Relaxed structures: P4mm BaTiO3(100) on Fm-3m PbTe(100)

5 cells of BaTiO3(100) on 4 of PbTe(100), with [012] along [011]; the film is strained by +3.5% and +1.9% in the plane and −1.5% along its normal. The learned potential PET-MAD placed the film on the substrate, for up to three pairs of terminations. DFT then relaxed up to 6 Å on each side of the interface, with the rest of the substrate held and the rest of the film rigid, and the same atoms of each slab alone.

The interface (25 Ba, 75 O, 28 Pb, 28 Te and 25 Ti atoms), relaxed in r2SCAN+rVV10:
181
Lattice="9.2034 0 0 0 9.2034 0 0 0 53.76" pbc="T T F"
Te 2.296 2.303 6.903
Te 6.898 2.303 6.903
Te 2.296 6.905 6.903
Te 6.898 6.905 6.903
Pb 4.596 0.011 7.053
Pb 9.198 0.011 7.053
Pb 4.596 4.613 7.053
Pb 9.198 4.613 7.053
Pb 2.304 2.302 10.025
Pb 6.905 2.302 10.025
Pb 2.304 6.903 10.025
Pb 6.905 6.903 10.025
Te 0 4.597 10.124
Te 4.601 4.597 10.124
Te 0 9.199 10.124
Te 4.601 9.199 10.124
Pb 0 0 13.418
Pb 4.602 0 13.418
Te 2.301 2.301 13.418
Te 6.902 2.301 13.418
Pb 0 4.602 13.418
Pb 4.602 4.602 13.418
Te 2.301 6.902 13.418
Te 6.902 6.902 13.418
Te 0 0 16.671
Te 4.602 0 16.671
Pb 2.301 2.301 16.671
Pb 6.902 2.301 16.671
Te 0 4.602 16.671
Te 4.602 4.602 16.671
Pb 2.301 6.902 16.671
Pb 6.902 6.902 16.671
Pb 0 0 19.925
Pb 4.602 0 19.925
Te 2.301 2.301 19.925
Te 6.902 2.301 19.925
Pb 0 4.602 19.925
Pb 4.602 4.602 19.925
Te 2.301 6.902 19.925
Te 6.902 6.902 19.925
Te 4.606 4.569 23.134
Pb 6.862 2.275 23.177
Pb 2.333 6.858 23.21
Pb 6.907 6.906 23.178
Te 0.003 9.177 23.179
Te 4.601 9.164 23.223
Pb 2.308 2.248 23.256
Te 9.194 4.559 23.305
Pb 4.595 0.058 26.335
Pb 9.182 4.804 26.294
Te 2.335 6.851 26.323
Te 2.312 2.196 26.42
Te 6.85 2.275 26.398
Te 6.928 6.925 26.351
Pb 0.075 0.013 26.488
Pb 4.664 4.541 26.537
O 4.599 4.699 28.945
O 0.513 9.125 29.028
O 4.173 1.61 29.185
Ti 2.166 0.546 29.312
O 6.754 0.558 29.295
Ti 5.92 2.125 29.28
O 8.413 6.218 29.333
Ti 7.382 7.724 29.337
O 3.056 8.15 29.284
O 1.124 2.695 29.41
O 7.656 3.417 29.367
O 1.96 5.377 29.376
Ti 3.593 6.153 29.358
O 5.754 7.135 29.438
Ti 0.145 4.186 29.476
Ba 8.569 1.441 31.144
Ba 3.045 3.351 31.089
Ba 6.548 5.118 31.114
O 2.131 0.714 31.179
O 5.8 2.488 31.179
O 3.836 6.197 31.223
Ba 1.03 7.072 31.184
O 7.644 8.056 31.233
Ba 4.807 8.857 31.226
O 0.185 4.423 31.306
Ti 2.022 0.479 33.205
O 6.629 0.707 33.185
O 3.99 1.609 33.174
Ti 5.712 2.289 33.18
O 1.118 2.553 33.167
O 7.646 3.411 33.198
Ti 0.147 4.12 33.21
O 4.772 4.399 33.163
O 2.121 5.282 33.199
Ti 3.811 5.969 33.196
O 8.448 6.234 33.204
O 5.806 7.115 33.166
Ti 7.502 7.799 33.182
O 2.947 8.092 33.181
O 0.329 8.985 33.174
O 2.082 0.687 35.133
Ba 8.47 1.472 35.13
O 5.763 2.527 35.133
Ba 2.948 3.313 35.13
O 0.241 4.368 35.133
Ba 6.63 5.153 35.13
O 3.922 6.209 35.133
Ba 1.108 6.994 35.13
O 7.604 8.049 35.133
Ba 4.789 8.835 35.13
Ti 1.998 0.451 37.09
O 6.621 0.711 37.091
O 3.975 1.612 37.091
Ti 5.68 2.292 37.09
O 1.099 2.552 37.091
O 7.656 3.453 37.091
Ti 0.158 4.132 37.09
O 4.78 4.393 37.091
O 2.134 5.294 37.091
Ti 3.839 5.973 37.09
O 8.461 6.233 37.091
O 5.815 7.134 37.091
Ti 7.521 7.814 37.09
O 2.939 8.074 37.091
O 0.293 8.975 37.091
Ba 8.47 1.472 39.048
Ba 2.948 3.313 39.048
Ba 6.63 5.153 39.048
Ba 1.108 6.994 39.048
Ba 4.789 8.835 39.048
O 2.082 0.687 39.05
O 5.763 2.527 39.05
O 0.241 4.368 39.05
O 3.922 6.209 39.05
O 7.604 8.049 39.05
Ti 1.998 0.451 41.007
O 6.621 0.711 41.008
O 3.975 1.612 41.009
Ti 5.68 2.292 41.007
O 1.099 2.552 41.008
O 7.656 3.453 41.009
Ti 0.158 4.132 41.007
O 4.78 4.393 41.008
O 2.134 5.294 41.009
Ti 3.839 5.973 41.007
O 8.461 6.233 41.008
O 5.815 7.134 41.009
Ti 7.521 7.814 41.007
O 2.939 8.074 41.008
O 0.293 8.975 41.009
O 2.081 0.692 42.95
Ba 8.475 1.466 42.94
O 5.762 2.533 42.95
Ba 2.953 3.307 42.94
O 0.24 4.373 42.95
Ba 6.634 5.147 42.94
O 3.921 6.214 42.95
Ba 1.112 6.988 42.94
O 7.603 8.055 42.95
Ba 4.793 8.829 42.94
O 6.623 0.682 44.94
O 3.96 1.571 44.94
O 1.101 2.522 44.94
O 7.641 3.411 44.94
O 4.782 4.363 44.94
O 2.119 5.252 44.94
O 8.464 6.204 44.94
O 5.8 7.093 44.94
O 2.942 8.044 44.94
O 0.278 8.933 44.94
Ti 2.007 0.472 44.956
Ti 5.689 2.313 44.956
Ti 0.167 4.154 44.956
Ti 3.848 5.994 44.956
Ti 7.529 7.835 44.956
Ba 8.47 1.443 46.75
Ba 2.948 3.284 46.75
Ba 6.63 5.125 46.75
Ba 1.107 6.965 46.75
Ba 4.789 8.806 46.75
O 2.082 0.705 46.819
O 5.763 2.545 46.819
O 0.241 4.386 46.819
O 3.923 6.226 46.819
O 7.604 8.067 46.819

The strained slab of P4mm BaTiO3(100) alone (25 Ba, 75 O and 25 Ti atoms), relaxed in r2SCAN+rVV10:
125
Lattice="9.2034 0 0 0 9.2034 0 0 0 30.72" pbc="T T F"
O 6.633 0.762 6.592
O 4.008 1.637 6.592
O 1.111 2.603 6.592
O 7.689 3.478 6.592
O 4.793 4.443 6.592
O 2.167 5.319 6.592
O 8.474 6.284 6.592
O 5.849 7.159 6.592
O 2.952 8.125 6.592
O 0.327 9 6.592
Ti 2.001 0.443 6.699
Ti 5.682 2.284 6.699
Ti 0.16 4.124 6.699
Ti 3.841 5.965 6.699
Ti 7.523 7.806 6.699
Ba 8.477 1.465 8.445
Ba 2.955 3.306 8.445
Ba 6.637 5.146 8.445
Ba 1.115 6.987 8.445
Ba 4.796 8.828 8.445
O 2.076 0.67 8.545
O 5.758 2.511 8.545
O 0.236 4.352 8.545
O 3.917 6.192 8.545
O 7.598 8.033 8.545
Ti 1.993 0.422 10.519
O 6.62 0.692 10.501
O 3.975 1.574 10.501
Ti 5.674 2.263 10.519
O 1.098 2.532 10.501
O 7.657 3.415 10.501
Ti 0.152 4.103 10.519
O 4.779 4.373 10.501
O 2.135 5.256 10.501
Ti 3.833 5.944 10.519
O 8.46 6.214 10.501
O 5.816 7.096 10.501
Ti 7.515 7.785 10.519
O 2.938 8.054 10.501
O 0.294 8.937 10.501
O 2.078 0.662 12.45
Ba 8.466 1.448 12.448
O 5.759 2.503 12.45
Ba 2.944 3.288 12.448
O 0.237 4.344 12.45
Ba 6.626 5.129 12.448
O 3.918 6.184 12.45
Ba 1.104 6.97 12.448
O 7.6 8.025 12.45
Ba 4.785 8.81 12.448
Ti 1.994 0.427 14.407
O 6.617 0.687 14.408
O 3.971 1.588 14.408
Ti 5.676 2.267 14.407
O 1.095 2.528 14.408
O 7.652 3.429 14.408
Ti 0.154 4.108 14.407
O 4.776 4.368 14.408
O 2.13 5.269 14.408
Ti 3.835 5.949 14.407
O 8.457 6.209 14.408
O 5.811 7.11 14.408
Ti 7.516 7.789 14.407
O 2.935 8.05 14.408
O 0.289 8.951 14.408
O 2.078 0.662 16.368
Ba 8.466 1.448 16.365
O 5.759 2.503 16.368
Ba 2.944 3.288 16.365
O 0.237 4.344 16.368
Ba 6.626 5.129 16.365
O 3.918 6.184 16.368
Ba 1.104 6.97 16.365
O 7.6 8.025 16.368
Ba 4.785 8.81 16.365
Ti 1.994 0.427 18.325
O 6.617 0.687 18.326
O 3.971 1.588 18.326
Ti 5.676 2.267 18.325
O 1.095 2.528 18.326
O 7.652 3.429 18.326
Ti 0.154 4.108 18.325
O 4.776 4.368 18.326
O 2.13 5.269 18.326
Ti 3.835 5.949 18.325
O 8.457 6.209 18.326
O 5.811 7.11 18.326
Ti 7.516 7.789 18.325
O 2.935 8.05 18.326
O 0.289 8.951 18.326
O 2.077 0.668 20.267
Ba 8.471 1.442 20.257
O 5.758 2.508 20.267
Ba 2.949 3.282 20.257
O 0.236 4.349 20.267
Ba 6.63 5.123 20.257
O 3.917 6.19 20.267
Ba 1.108 6.964 20.257
O 7.599 8.03 20.267
Ba 4.79 8.804 20.257
Ti 2.003 0.448 22.273
O 6.619 0.657 22.258
O 3.956 1.546 22.257
Ti 5.685 2.289 22.273
O 1.097 2.498 22.258
O 7.637 3.387 22.257
Ti 0.163 4.129 22.273
O 4.778 4.339 22.258
O 2.115 5.228 22.257
Ti 3.844 5.97 22.273
O 8.46 6.179 22.258
O 5.796 7.068 22.257
Ti 7.525 7.811 22.273
O 2.938 8.02 22.258
O 0.274 8.909 22.257
O 2.078 0.68 24.136
Ba 8.466 1.419 24.067
O 5.76 2.521 24.136
Ba 2.944 3.26 24.067
O 0.237 4.362 24.136
Ba 6.625 5.101 24.067
O 3.919 6.202 24.136
Ba 1.103 6.941 24.067
O 7.6 8.043 24.136
Ba 4.785 8.782 24.067

The interface (25 Ba, 75 O, 28 Pb, 28 Te and 25 Ti atoms), relaxed in r2SCAN+rVV10:
181
Lattice="9.2034 0 0 0 9.2034 0 0 0 53.76" pbc="T T F"
Te 2.296 2.303 6.686
Te 6.898 2.303 6.686
Te 2.296 6.905 6.686
Te 6.898 6.905 6.686
Pb 4.596 0.011 6.836
Pb 9.198 0.011 6.836
Pb 4.596 4.613 6.836
Pb 9.198 4.613 6.836
Pb 2.304 2.302 9.808
Pb 6.905 2.302 9.808
Pb 2.304 6.903 9.808
Pb 6.905 6.903 9.808
Te 0 4.597 9.908
Te 4.601 4.597 9.908
Te 0 9.199 9.908
Te 4.601 9.199 9.908
Pb 0 0 13.201
Pb 4.602 0 13.201
Te 2.301 2.301 13.201
Te 6.902 2.301 13.201
Pb 0 4.602 13.201
Pb 4.602 4.602 13.201
Te 2.301 6.902 13.201
Te 6.902 6.902 13.201
Te 0 0 16.455
Te 4.602 0 16.455
Pb 2.301 2.301 16.455
Pb 6.902 2.301 16.455
Te 0 4.602 16.455
Te 4.602 4.602 16.455
Pb 2.301 6.902 16.455
Pb 6.902 6.902 16.455
Pb 0 0 19.709
Pb 4.602 0 19.709
Te 2.301 2.301 19.709
Te 6.902 2.301 19.709
Pb 0 4.602 19.709
Pb 4.602 4.602 19.709
Te 2.301 6.902 19.709
Te 6.902 6.902 19.709
Te 0.009 0.005 22.914
Te 4.606 4.604 22.939
Te 0.019 4.593 22.99
Pb 2.353 6.863 23.013
Pb 6.856 6.853 22.98
Te 4.614 9.196 23.006
Pb 2.372 2.329 23.076
Pb 6.853 2.368 23.058
Pb 0.035 0.033 25.898
Pb 0.073 4.643 25.988
Pb 4.53 9.188 26.032
Te 6.969 6.899 26.118
Te 2.319 2.268 26.233
Te 6.919 2.299 26.201
Te 2.297 6.929 26.172
Pb 4.877 4.678 26.897
O 5.141 4.788 29.099
Ba 7.905 3.697 29.534
Ba 6.098 7.479 29.526
O 3.408 8.546 29.547
Ba 0.603 0.054 29.555
O 7.065 1.103 29.578
Ba 4.23 1.929 29.569
O 1.471 3.023 29.587
Ba 2.315 5.607 29.565
O 8.908 6.676 29.565
O 6.051 3.053 31.349
O 7.015 5.701 31.343
O 5.25 0.184 31.447
Ti 6.999 0.894 31.399
O 2.39 1.141 31.42
O 8.909 2.001 31.445
Ti 1.419 2.757 31.401
O 3.437 3.912 31.375
Ti 8.77 6.436 31.381
O 4.27 6.62 31.353
O 1.596 7.549 31.414
Ti 3.322 8.286 31.373
O 7.917 8.471 31.445
Ti 5.126 4.66 31.491
O 0.503 4.814 31.45
Ba 0.564 0.067 33.408
O 7.034 1.159 33.417
Ba 4.226 1.897 33.402
O 1.536 2.995 33.413
Ba 7.934 3.75 33.408
O 5.196 4.806 33.354
Ba 2.357 5.62 33.403
O 8.864 6.654 33.407
Ba 6.081 7.471 33.414
O 3.379 8.48 33.405
O 5.255 0.22 35.348
Ti 6.96 0.899 35.347
O 2.379 1.159 35.348
O 8.936 2.06 35.348
Ti 1.438 2.74 35.347
O 6.06 3 35.348
O 3.414 3.901 35.348
Ti 5.119 4.58 35.347
O 0.538 4.841 35.348
O 7.095 5.742 35.348
Ti 8.801 6.421 35.347
O 4.219 6.681 35.348
O 1.573 7.582 35.348
Ti 3.279 8.262 35.347
O 7.901 8.522 35.348
Ba 0.547 0.079 37.305
O 7.043 1.135 37.307
Ba 4.229 1.92 37.305
O 1.521 2.975 37.307
Ba 7.91 3.761 37.305
O 5.203 4.816 37.307
Ba 2.388 5.601 37.305
O 8.884 6.657 37.307
Ba 6.069 7.442 37.305
O 3.362 8.497 37.307
O 5.255 0.22 39.266
Ti 6.96 0.899 39.264
O 2.379 1.159 39.265
O 8.936 2.06 39.266
Ti 1.438 2.74 39.264
O 6.06 3 39.265
O 3.414 3.901 39.266
Ti 5.119 4.58 39.264
O 0.538 4.841 39.265
O 7.095 5.742 39.266
Ti 8.801 6.421 39.264
O 4.219 6.681 39.265
O 1.573 7.582 39.266
Ti 3.279 8.262 39.264
O 7.901 8.522 39.265
Ba 0.547 0.079 41.223
O 7.043 1.135 41.225
Ba 4.229 1.92 41.223
O 1.521 2.975 41.225
Ba 7.91 3.761 41.223
O 5.203 4.816 41.225
Ba 2.388 5.601 41.223
O 8.884 6.657 41.225
Ba 6.069 7.442 41.223
O 3.362 8.497 41.225
O 5.263 0.209 43.172
Ti 6.957 0.893 43.156
O 2.38 1.166 43.172
O 8.944 2.049 43.172
Ti 1.435 2.733 43.156
O 6.061 3.007 43.172
O 3.422 3.89 43.172
Ti 5.117 4.574 43.156
O 0.539 4.848 43.172
O 7.104 5.731 43.172
Ti 8.798 6.415 43.156
O 4.221 6.688 43.172
O 1.582 7.571 43.172
Ti 3.276 8.255 43.156
O 7.902 8.529 43.172
O 7.04 1.139 45.126
O 1.518 2.979 45.126
O 5.199 4.82 45.126
O 8.881 6.661 45.126
O 3.359 8.502 45.126
Ba 0.557 0.09 45.23
Ba 4.239 1.93 45.23
Ba 7.92 3.771 45.23
Ba 2.398 5.612 45.23
Ba 6.079 7.452 45.23
Ti 6.966 0.913 46.977
Ti 1.444 2.753 46.977
Ti 5.125 4.594 46.977
Ti 8.807 6.435 46.977
Ti 3.285 8.275 46.977
O 5.296 0.265 47.09
O 2.392 1.231 47.09
O 8.977 2.106 47.09
O 6.074 3.072 47.09
O 3.455 3.947 47.09
O 0.552 4.912 47.09
O 7.136 5.787 47.09
O 4.233 6.753 47.09
O 1.614 7.628 47.09
O 7.914 8.594 47.09

The strained slab of P4mm BaTiO3(100) alone (25 Ba, 75 O and 25 Ti atoms), relaxed in r2SCAN+rVV10:
125
Lattice="9.2034 0 0 0 9.2034 0 0 0 30.72" pbc="T T F"
O 7.051 1.152 6.58
O 1.528 2.993 6.58
O 5.21 4.833 6.58
O 8.893 6.674 6.58
O 3.37 8.514 6.58
Ba 0.553 0.063 6.653
Ba 4.235 1.904 6.653
Ba 7.915 3.744 6.654
Ba 2.392 5.585 6.653
Ba 6.074 7.425 6.653
Ti 6.976 0.927 8.446
Ti 1.454 2.768 8.445
Ti 5.135 4.609 8.445
Ti 8.817 6.45 8.446
Ti 3.295 8.29 8.445
O 5.247 0.186 8.464
O 2.392 1.137 8.464
O 8.928 2.027 8.464
O 6.072 2.978 8.464
O 3.406 3.868 8.464
O 0.551 4.819 8.464
O 7.088 5.709 8.464
O 4.232 6.659 8.464
O 1.566 7.549 8.464
O 7.914 8.5 8.464
O 7.049 1.142 10.449
O 1.528 2.982 10.449
O 5.209 4.823 10.449
O 8.89 6.664 10.449
O 3.368 8.505 10.449
Ba 0.559 0.084 10.47
Ba 4.24 1.924 10.47
Ba 7.921 3.765 10.47
Ba 2.399 5.606 10.47
Ba 6.081 7.446 10.47
O 5.262 0.225 12.396
Ti 6.968 0.904 12.395
O 2.386 1.165 12.396
O 8.944 2.065 12.396
Ti 1.446 2.745 12.395
O 6.068 3.005 12.396
O 3.422 3.906 12.396
Ti 5.127 4.585 12.395
O 0.546 4.846 12.396
O 7.103 5.747 12.396
Ti 8.808 6.426 12.395
O 4.227 6.687 12.396
O 1.581 7.587 12.396
Ti 3.286 8.267 12.395
O 7.908 8.527 12.396
Ba 0.555 0.084 14.353
O 7.051 1.14 14.355
Ba 4.236 1.925 14.353
O 1.529 2.98 14.355
Ba 7.918 3.766 14.353
O 5.21 4.821 14.355
Ba 2.396 5.606 14.353
O 8.892 6.662 14.355
Ba 6.077 7.447 14.353
O 3.37 8.502 14.355
O 5.262 0.225 16.314
Ti 6.968 0.904 16.312
O 2.386 1.165 16.313
O 8.944 2.065 16.314
Ti 1.446 2.745 16.312
O 6.068 3.005 16.313
O 3.422 3.906 16.314
Ti 5.127 4.585 16.312
O 0.546 4.846 16.313
O 7.103 5.747 16.314
Ti 8.808 6.426 16.312
O 4.227 6.687 16.313
O 1.581 7.587 16.314
Ti 3.286 8.267 16.312
O 7.908 8.527 16.313
Ba 0.555 0.084 18.271
O 7.051 1.14 18.273
Ba 4.236 1.925 18.271
O 1.529 2.98 18.273
Ba 7.918 3.766 18.271
O 5.21 4.821 18.273
Ba 2.396 5.606 18.271
O 8.892 6.662 18.273
Ba 6.077 7.447 18.271
O 3.37 8.502 18.273
O 5.271 0.214 20.22
Ti 6.965 0.898 20.204
O 2.388 1.171 20.22
O 8.952 2.055 20.22
Ti 1.443 2.739 20.204
O 6.069 3.012 20.22
O 3.43 3.895 20.22
Ti 5.124 4.579 20.204
O 0.547 4.853 20.22
O 7.111 5.736 20.22
Ti 8.806 6.42 20.204
O 4.228 6.694 20.22
O 1.589 7.577 20.22
Ti 3.284 8.261 20.204
O 7.91 8.534 20.22
O 7.048 1.144 22.174
O 1.526 2.985 22.174
O 5.207 4.825 22.174
O 8.889 6.666 22.174
O 3.366 8.507 22.174
Ba 0.565 0.095 22.278
Ba 4.246 1.935 22.278
Ba 7.928 3.776 22.278
Ba 2.406 5.617 22.278
Ba 6.087 7.457 22.278
Ti 6.974 0.918 24.025
Ti 1.452 2.759 24.025
Ti 5.133 4.599 24.025
Ti 8.815 6.44 24.025
Ti 3.293 8.281 24.025
O 5.303 0.271 24.138
O 2.4 1.236 24.137
O 8.985 2.111 24.138
O 6.082 3.077 24.137
O 3.463 3.952 24.138
O 0.559 4.918 24.137
O 7.144 5.793 24.138
O 4.241 6.758 24.137
O 1.622 7.633 24.138
O 7.922 8.599 24.137
